Relaxed structures: P63/mmc MnAs(10-10) on Fm-3m Cu(111)

3 cells of MnAs(10-10) on 11 of Cu(111), with [1-21-3] along [2-31]; the film is strained by −1.4% and −3.4% in the plane and +2.6% along its normal. The learned potential PET-MAD placed the film on the substrate, for up to three pairs of terminations. DFT then relaxed up to 6 Å on each side of the interface, with the rest of the substrate held and the rest of the film rigid, and the same atoms of each slab alone.

The interface (24 As, 66 Cu and 24 Mn atoms), relaxed in r2SCAN+rVV10:
114
Lattice="-1.262 6.5574 0 -8.8338 -2.1858 0 0 0 38.4" pbc="T T F"
Cu -7.571 -1.462 7.172
Cu -8.833 0.724 7.172
Cu -6.309 0.724 7.172
Cu -3.785 0.724 7.172
Cu -1.261 0.724 7.172
Cu -7.571 2.909 7.172
Cu -5.047 2.909 7.172
Cu -2.523 2.909 7.172
Cu -6.309 5.095 7.172
Cu -3.785 5.095 7.172
Cu -1.261 5.095 7.172
Cu -8.834 -0.734 9.2
Cu -6.31 -0.734 9.2
Cu -3.786 -0.734 9.2
Cu -7.572 1.452 9.2
Cu -5.048 1.452 9.2
Cu -2.524 1.452 9.2
Cu -8.834 3.638 9.2
Cu -6.31 3.638 9.2
Cu -3.786 3.638 9.2
Cu -1.262 3.638 9.2
Cu -2.524 5.824 9.2
Cu -8.829 -2.184 11.232
Cu -7.567 0.002 11.232
Cu -5.043 0.002 11.232
Cu -2.519 0.002 11.232
Cu -8.829 2.188 11.232
Cu -6.305 2.188 11.232
Cu -3.781 2.188 11.232
Cu -1.257 2.188 11.232
Cu -7.567 4.374 11.232
Cu -5.043 4.374 11.232
Cu -2.519 4.374 11.232
Cu -7.568 -1.439 13.29
Cu -8.837 0.727 13.277
Cu -6.29 0.732 13.283
Cu -3.781 0.733 13.297
Cu -1.265 0.729 13.285
Cu -7.571 2.921 13.283
Cu -5.048 2.912 13.305
Cu -2.523 2.918 13.285
Cu -6.303 5.09 13.289
Cu -3.779 5.098 13.281
Cu -1.249 5.112 13.284
Cu -8.868 -0.744 15.345
Cu -6.272 -0.744 15.337
Cu -3.771 -0.745 15.324
Cu -7.563 1.436 15.289
Cu -3.787 3.624 15.345
Cu -1.257 3.649 15.325
Cu -8.831 3.693 15.341
Cu -2.51 5.82 15.326
Cu -5.03 1.455 15.387
Cu -2.53 1.483 15.354
Cu -6.335 3.611 15.374
Cu -7.604 -0.081 17.271
Cu -2.454 0.079 17.32
Cu -8.758 2.245 17.262
Cu -5.079 4.273 17.347
Cu -4.958 -0.037 17.389
Cu -2.564 4.376 17.36
Cu -8.831 -2.168 17.521
Cu -6.296 2.152 17.456
Cu -3.767 2.179 17.55
Cu -1.243 2.211 17.457
Cu -7.542 4.342 17.536
As -6.466 0.44 19.229
As -1.086 3.966 19.223
As -4.408 5.487 19.225
Mn -8.699 -0.226 20.063
Mn -4.255 0.96 20.14
Mn -7.685 2.45 20.058
Mn -3.302 3.447 20.125
Mn -6.619 4.936 20.141
Mn -2.193 6.031 20.138
As -2.071 1.49 21.219
As -5.481 2.922 21.221
As -8.823 4.39 21.209
As -4.821 -0.34 22.308
As -8.191 1.112 22.268
As -2.73 4.746 22.304
Mn -7.036 -0.885 23.384
Mn -2.618 0.198 23.39
Mn -5.992 1.655 23.393
Mn -1.557 2.753 23.393
Mn -9.347 3.108 23.383
Mn -4.929 4.21 23.392
As -0.409 0.747 24.474
As -3.774 2.204 24.474
As -7.14 3.661 24.474
As -6.509 0.383 25.581
As -1.04 4.026 25.581
As -4.405 5.483 25.581
Mn -8.717 -0.164 26.688
Mn -4.3 0.929 26.688
Mn -7.665 2.386 26.688
Mn -3.249 3.479 26.688
Mn -6.614 4.936 26.688
Mn -2.197 6.029 26.688
As -2.092 1.476 27.795
As -5.457 2.933 27.795
As -8.822 4.39 27.795
As -4.826 -0.346 28.902
As -8.191 1.111 28.902
As -2.723 4.754 28.902
Mn -7.035 -0.892 30.01
Mn -2.618 0.201 30.01
Mn -5.983 1.658 30.01
Mn -1.566 2.751 30.01
Mn -9.348 3.115 30.01
Mn -4.931 4.208 30.01
As -0.409 0.747 31.117
As -3.774 2.204 31.117
As -7.14 3.661 31.117

The strained slab of P63/mmc MnAs(10-10) alone (24 As and 24 Mn atoms), relaxed in r2SCAN+rVV10:
48
Lattice="-1.262 6.5574 0 -8.8338 -2.1858 0 0 0 25.6" pbc="T T F"
As -6.502 0.388 6.794
As -1.034 4.031 6.794
As -4.399 5.488 6.794
Mn -8.687 -0.111 7.929
Mn -4.318 0.888 7.929
Mn -7.683 2.345 7.929
Mn -3.218 3.532 7.929
Mn -6.583 4.989 7.929
Mn -2.215 5.988 7.929
As -2.085 1.481 8.931
As -5.451 2.938 8.931
As -8.816 4.396 8.931
As -4.82 -0.34 10.114
As -8.185 1.117 10.114
As -2.716 4.76 10.114
Mn -7.031 -0.891 11.153
Mn -2.609 0.211 11.152
Mn -5.974 1.668 11.152
Mn -1.562 2.752 11.153
Mn -9.339 3.125 11.152
Mn -4.927 4.209 11.153
As -0.403 0.752 12.246
As -3.768 2.21 12.246
As -7.133 3.667 12.246
As -6.502 0.388 13.354
As -1.034 4.031 13.354
As -4.399 5.488 13.354
Mn -8.711 -0.158 14.461
Mn -4.294 0.935 14.461
Mn -7.659 2.392 14.461
Mn -3.242 3.485 14.461
Mn -6.607 4.942 14.461
Mn -2.191 6.035 14.461
As -2.085 1.481 15.568
As -5.451 2.938 15.568
As -8.816 4.395 15.568
As -4.82 -0.34 16.675
As -8.185 1.117 16.675
As -2.716 4.76 16.675
Mn -7.028 -0.887 17.782
Mn -2.611 0.206 17.782
Mn -5.976 1.663 17.782
Mn -1.56 2.756 17.782
Mn -9.342 3.12 17.782
Mn -4.925 4.213 17.782
As -0.403 0.752 18.889
As -3.768 2.21 18.889
As -7.133 3.667 18.889
